Relaxed structures: P63/mmc MoTe2(0001) on P212121 ZnO2H2(010)

7 cells of MoTe2(0001) on 2 of ZnO2H2(010), with [1-540] along [100]; the film is strained by +3.9% and +1.6% in the plane and −1.7% along its normal. The learned potential PET-MAD placed the film on the substrate, for up to three pairs of terminations. DFT then relaxed up to 6 Å on each side of the interface, with the rest of the substrate held and the rest of the film rigid, and the same atoms of each slab alone.

The strained slab of P63/mmc MoTe2(0001) alone (28 Mo and 56 Te atoms), relaxed in r2SCAN+rVV10:
84
Lattice="-9.5306 0 0 -4.7653 -8.4403 0 0 0 38.4" pbc="T T F"
Te -6.702 -7.386 7.045
Te -12.829 -6.179 7.046
Te -9.425 -4.974 7.045
Te -6.022 -3.768 7.046
Te -2.618 -2.562 7.046
Te -8.744 -1.356 7.045
Te -5.341 -0.151 7.046
Mo -12.159 -8.182 8.806
Mo -8.755 -6.977 8.806
Mo -5.352 -5.771 8.807
Mo -11.478 -4.565 8.807
Mo -8.074 -3.359 8.807
Mo -4.671 -2.153 8.807
Mo -1.267 -0.948 8.806
Te -6.704 -7.384 10.568
Te -12.831 -6.178 10.568
Te -9.427 -4.972 10.568
Te -6.023 -3.765 10.569
Te -2.62 -2.56 10.569
Te -8.747 -1.355 10.568
Te -5.343 -0.148 10.568
Te -12.184 -8.164 13.943
Te -8.78 -6.958 13.943
Te -5.376 -5.752 13.943
Te -11.503 -4.546 13.943
Te -8.099 -3.34 13.943
Te -4.695 -2.135 13.943
Te -1.291 -0.929 13.943
Mo -6.729 -7.365 15.71
Mo -12.856 -6.16 15.71
Mo -9.452 -4.954 15.71
Mo -6.048 -3.748 15.71
Mo -2.645 -2.542 15.71
Mo -8.771 -1.337 15.71
Mo -5.368 -0.131 15.71
Te -12.184 -8.167 17.478
Te -8.781 -6.961 17.478
Te -5.377 -5.755 17.478
Te -11.504 -4.549 17.478
Te -8.1 -3.344 17.478
Te -4.696 -2.138 17.478
Te -1.292 -0.932 17.478
Te -6.73 -7.37 20.928
Te -12.857 -6.164 20.928
Te -9.453 -4.959 20.928
Te -6.05 -3.753 20.928
Te -2.646 -2.547 20.928
Te -8.773 -1.341 20.928
Te -5.369 -0.136 20.928
Mo -12.185 -8.169 22.694
Mo -8.781 -6.963 22.694
Mo -5.377 -5.758 22.694
Mo -11.504 -4.552 22.694
Mo -8.1 -3.346 22.694
Mo -4.697 -2.14 22.694
Mo -1.293 -0.934 22.694
Te -6.729 -7.372 24.459
Te -12.856 -6.166 24.459
Te -9.452 -4.96 24.459
Te -6.048 -3.754 24.459
Te -2.644 -2.549 24.459
Te -8.771 -1.343 24.459
Te -5.367 -0.137 24.459
Te -12.204 -8.151 27.831
Te -8.8 -6.945 27.831
Te -5.396 -5.739 27.831
Te -11.523 -4.534 27.831
Te -8.119 -3.328 27.831
Te -4.715 -2.122 27.831
Te -1.312 -0.916 27.831
Mo -6.75 -7.351 29.593
Mo -12.877 -6.146 29.593
Mo -9.473 -4.94 29.593
Mo -6.069 -3.734 29.593
Mo -2.665 -2.528 29.593
Mo -8.792 -1.323 29.593
Mo -5.388 -0.117 29.593
Te -12.204 -8.154 31.355
Te -8.8 -6.948 31.355
Te -5.396 -5.742 31.355
Te -11.523 -4.537 31.355
Te -8.119 -3.331 31.355
Te -4.715 -2.125 31.355
Te -1.312 -0.919 31.355
